Relaxed point defects in BaSrScO3Cl (P-421m)

Each is one defect in a periodic cell, named by the atoms that it adds and removes. Nearby atoms may have rearranged, and its site needn't be the most stable one. Unless it was free, the lattice is the bulk crystal's, which may come from another functional.

Zr in place of one Sc atom (Ba16Cl16O48Sc15Sr16Zr, charge +1), loosely relaxed in r2SCAN:
112
Lattice="11.8027 0 0 0 11.8027 0 0 0 14.505" pbc="T T T"
O 4.64 1.696 1.014
O 10.543 1.69 1.028
O 1.244 4.2 1.007
O 7.222 4.211 1.016
O 4.639 7.587 1.01
O 10.549 7.584 1.013
O 7.169 10.12 1.012
O 1.259 10.169 1.014
Sr 1.365 1.448 1.331
Sr 7.292 1.554 1.345
Sr 4.607 4.32 1.327
Sr 10.296 4.313 1.333
Sr 7.285 7.484 1.337
Sr 1.372 7.559 1.331
Sr 4.532 10.233 1.337
Sr 10.404 10.238 1.346
Sc 4.442 1.47 2.937
Zr 1.462 4.413 2.917
Sc 4.44 7.39 2.935
Sc 10.324 7.391 2.938
Sc 7.373 10.322 2.939
Sc 10.32 1.468 2.955
Sc 7.381 4.421 2.955
Sc 1.471 10.328 2.952
O 2.945 0.011 3.142
O 8.854 0.001 3.124
O 2.931 5.877 3.123
O 8.864 5.897 3.145
O 5.898 0.002 3.233
O 5.898 5.895 3.231
O 2.947 8.849 3.232
O 8.855 8.847 3.233
O 0.003 0.01 3.255
O 2.931 2.969 3.251
O 8.862 2.951 3.259
O 0.019 5.88 3.253
O 0.023 2.969 3.388
O 5.901 2.951 3.366
O 5.898 8.848 3.36
O 0 8.852 3.367
Ba 1.475 1.437 5.049
Ba 7.384 1.46 5.018
Ba 4.468 4.43 5.038
Ba 10.292 4.422 5.044
Ba 1.481 7.416 5.032
Ba 7.374 7.386 5.015
Ba 4.436 10.326 5.015
Ba 10.314 10.335 5.018
Cl 1.494 4.439 6.049
Cl 4.423 1.466 6.113
Cl 10.318 1.463 6.112
Cl 7.377 4.434 6.133
Cl 4.427 7.372 6.115
Cl 10.317 7.374 6.113
Cl 1.483 10.339 6.13
Cl 7.381 10.331 6.116
Cl 1.471 1.489 8.369
Cl 7.368 1.486 8.363
Cl 4.43 4.419 8.367
Cl 10.344 4.421 8.37
Cl 1.469 7.378 8.368
Cl 7.369 7.38 8.361
Cl 4.431 10.319 8.361
Cl 10.34 10.319 8.362
Ba 4.432 1.466 9.492
Ba 10.321 1.466 9.488
Ba 1.478 4.428 9.491
Ba 7.38 4.426 9.494
Ba 4.434 7.384 9.493
Ba 10.319 7.384 9.493
Ba 1.477 10.332 9.494
Ba 7.377 10.328 9.486
O 2.951 0.002 11.135
O 8.851 -0.001 11.14
O 2.95 5.9 11.142
O 8.854 5.9 11.135
O -0.001 0.003 11.26
O 5.902 0 11.268
O 8.856 2.95 11.26
O 2.95 2.953 11.265
O 0.003 5.9 11.266
O 5.9 5.9 11.262
O 2.949 8.851 11.262
O 8.851 8.853 11.267
O 0.002 2.953 11.367
O 5.9 2.951 11.368
O 0.001 8.851 11.369
O 5.902 8.852 11.373
Sc 1.478 1.471 11.565
Sc 7.381 1.473 11.566
Sc 4.426 4.428 11.572
Sc 10.324 4.428 11.565
Sc 1.478 7.376 11.572
Sc 7.38 7.374 11.565
Sc 4.423 10.33 11.565
Sc 10.325 10.331 11.566
Sr 4.329 1.378 13.146
Sr 10.229 1.376 13.148
Sr 1.575 4.525 13.113
Sr 7.477 4.519 13.128
Sr 4.332 7.282 13.142
Sr 10.228 7.28 13.144
Sr 1.57 10.428 13.127
Sr 7.475 10.424 13.148
O 1.683 1.257 13.496
O 7.594 1.265 13.497
O 4.217 4.637 13.505
O 10.109 4.634 13.496
O 1.686 7.167 13.505
O 7.591 7.156 13.495
O 4.207 10.542 13.495
O 10.118 10.543 13.497

Zr in place of one Sc atom (Ba16Cl16O48Sc15Sr16Zr, charge -1), relaxed in r2SCAN:
112
Lattice="11.8027 0 0 0 11.8027 0 0 0 14.505" pbc="T T T"
O 0.783 3.733 0.866
O 4.757 1.575 0.984
O 7.356 4.137 1.027
O 10.422 7.709 0.983
O 4.813 7.767 0.967
O 7.277 10.222 1.048
O 1.19 10.302 1.025
O 10.265 1.416 1.056
Sr 1.264 1.412 1.325
Sr 7.386 1.474 1.337
Sr 4.746 4.234 1.282
Sr 10.264 4.211 1.326
Sr 7.319 7.524 1.339
Sr 1.286 7.695 1.283
Sr 4.573 10.269 1.34
Sr 10.325 10.334 1.337
Zr 1.587 4.537 2.627
Sc 4.404 7.354 2.849
Sc 4.457 1.466 2.902
Sc 10.318 7.406 2.902
Sc 10.301 1.448 3.017
Sc 7.407 4.399 2.968
Sc 7.365 10.314 3.009
Sc 1.449 10.356 2.967
O 2.961 3.008 3.066
O 0.059 5.912 3.064
O 2.941 0.028 3.16
O 5.904 5.885 3.155
O 8.881 5.891 3.162
O 2.935 8.854 3.157
O 8.848 2.928 3.329
O 11.772 2.918 3.32
O 8.836 8.835 3.29
O 5.886 11.786 3.286
O 8.825 11.773 3.303
O 11.782 11.797 3.326
O 5.903 2.941 3.368
O 5.885 8.835 3.377
O 11.794 8.852 3.368
O 2.954 5.904 3.48
Ba 7.362 1.47 5.048
Ba 1.473 1.562 4.961
Ba 4.411 4.44 5.029
Ba 10.417 4.422 4.961
Ba 7.355 7.349 4.993
Ba 1.491 7.362 5.029
Ba 4.399 10.306 4.992
Ba 10.324 10.312 5.049
Cl 4.388 1.467 6.109
Cl 10.334 1.48 6.137
Cl 7.42 4.438 6.101
Cl 10.321 7.338 6.112
Cl 7.355 10.305 6.13
Cl 1.488 10.369 6.102
Cl 4.426 7.377 6.177
Cl 1.487 4.437 6.299
Cl 1.471 1.504 8.374
Cl 7.373 1.471 8.361
Cl 4.427 4.418 8.401
Cl 10.358 4.421 8.373
Cl 1.467 7.378 8.402
Cl 7.38 7.386 8.35
Cl 4.435 10.328 8.352
Cl 10.326 10.32 8.363
Ba 4.425 1.477 9.478
Ba 10.34 1.484 9.488
Ba 7.395 4.422 9.462
Ba 4.43 7.379 9.49
Ba 10.33 7.375 9.479
Ba 1.472 10.345 9.465
Ba 7.372 10.321 9.473
Ba 1.475 4.423 9.596
O 2.956 0.002 11.111
O 8.853 -0.001 11.104
O 8.855 5.905 11.11
O 0 0.001 11.247
O 8.856 2.949 11.245
O 2.972 5.921 11.208
O 5.924 5.902 11.177
O 2.951 8.873 11.185
O 8.845 8.851 11.233
O 5.902 11.794 11.231
O 2.972 2.94 11.304
O 5.918 2.939 11.269
O 11.794 5.921 11.299
O 5.903 8.853 11.331
O 11.792 8.868 11.274
O 11.781 2.927 11.367
Sc 7.381 1.471 11.521
Sc 4.458 4.424 11.527
Sc 1.474 7.406 11.529
Sc 7.374 7.367 11.534
Sc 4.418 10.324 11.536
Sc 10.324 10.331 11.524
Sc 1.483 1.475 11.592
Sc 10.328 4.432 11.592
Sr 4.344 1.348 13.132
Sr 10.209 1.356 13.137
Sr 7.44 4.521 13.132
Sr 10.201 7.291 13.131
Sr 1.571 10.393 13.131
Sr 7.472 10.422 13.131
Sr 4.334 7.28 13.196
Sr 1.659 4.618 13.397
O 1.718 1.155 13.491
O 7.57 1.251 13.451
O 4.502 4.593 13.456
O 10.013 4.669 13.491
O 7.559 7.177 13.471
O 1.638 7.432 13.458
O 4.231 10.514 13.472
O 10.103 10.524 13.453

Zr in place of one Sc atom (Ba16Cl16O48Sc15Sr16Zr, atomic moments summing to 0.5 μB), loosely relaxed in r2SCAN:
112
Lattice="11.8027 0 0 0 11.8027 0 0 0 14.505" pbc="T T T"
O 0.868 3.817 0.883
O 10.351 1.502 1.046
O 4.727 1.648 0.983
O 7.308 4.174 1.021
O 4.694 7.647 1.003
O 10.496 7.679 0.984
O 7.226 10.172 1.025
O 1.227 10.253 1.02
Sr 1.278 1.403 1.311
Sr 7.352 1.512 1.337
Sr 10.255 4.226 1.311
Sr 4.699 4.3 1.31
Sr 7.3 7.501 1.343
Sr 1.352 7.647 1.31
Sr 4.55 10.249 1.344
Sr 10.364 10.3 1.337
Zr 1.515 4.465 2.688
Sc 4.454 1.476 2.899
Sc 4.437 7.386 2.921
Sc 10.329 7.404 2.9
Sc 10.309 1.456 3
Sc 7.4 4.412 2.963
Sc 1.463 10.349 2.963
Sc 7.372 10.322 2.972
O 2.945 0.03 3.142
O 2.947 3.003 3.116
O 0.054 5.897 3.114
O 8.884 5.895 3.142
O 5.916 5.898 3.192
O 2.949 8.866 3.194
O 8.838 11.788 3.232
O 11.794 0.004 3.299
O 8.857 2.941 3.301
O 0.007 2.956 3.337
O 2.96 5.909 3.325
O 8.849 8.842 3.253
O 5.892 11.799 3.251
O 5.9 2.955 3.363
O 0.006 8.849 3.363
O 5.9 8.849 3.369
Ba 1.478 1.528 4.989
Ba 7.369 1.469 5.032
Ba 4.416 4.449 5.019
Ba 10.381 4.428 4.989
Ba 1.5 7.366 5.02
Ba 7.382 7.37 5.005
Ba 4.421 10.33 5.004
Ba 10.322 10.319 5.032
Cl 4.402 1.482 6.106
Cl 10.33 1.477 6.113
Cl 7.407 4.438 6.099
Cl 4.436 7.385 6.135
Cl 10.335 7.352 6.107
Cl 7.372 10.322 6.116
Cl 1.489 10.357 6.099
Cl 1.491 4.44 6.192
Cl 1.469 1.495 8.372
Cl 7.369 1.477 8.368
Cl 4.428 4.419 8.386
Cl 10.348 4.418 8.372
Cl 1.47 7.378 8.387
Cl 7.379 7.384 8.36
Cl 4.435 10.328 8.361
Cl 10.331 10.319 8.369
Ba 4.423 1.475 9.489
Ba 10.334 1.481 9.489
Ba 1.472 4.422 9.54
Ba 7.385 4.427 9.476
Ba 4.431 7.381 9.49
Ba 10.328 7.373 9.489
Ba 1.477 10.334 9.476
Ba 7.372 10.321 9.482
O 8.852 -0.001 11.119
O 8.849 5.904 11.122
O 2.954 11.799 11.122
O 8.851 2.948 11.248
O 2.959 5.909 11.172
O 5.91 5.901 11.223
O 2.951 8.859 11.226
O 8.848 8.85 11.249
O 5.9 11.798 11.247
O 11.801 11.801 11.247
O 2.954 2.948 11.296
O 5.906 2.946 11.325
O 11.801 5.904 11.294
O 5.901 8.851 11.348
O 11.799 8.856 11.327
O 11.795 2.943 11.391
Sc 7.378 1.471 11.543
Sc 10.323 10.328 11.543
Sc 1.479 1.466 11.577
Sc 4.437 4.427 11.553
Sc 10.318 4.429 11.577
Sc 1.477 7.386 11.554
Sc 7.376 7.371 11.55
Sc 4.422 10.325 11.551
Sr 4.339 1.359 13.136
Sr 10.211 1.358 13.134
Sr 7.451 4.522 13.128
Sr 10.213 7.288 13.136
Sr 1.572 10.403 13.127
Sr 7.472 10.423 13.134
Sr 1.603 4.554 13.244
Sr 4.338 7.285 13.159
O 1.705 1.175 13.486
O 7.581 1.254 13.471
O 4.344 4.624 13.487
O 10.029 4.656 13.486
O 7.561 7.174 13.486
O 1.673 7.286 13.488
O 4.227 10.514 13.487
O 10.108 10.533 13.471
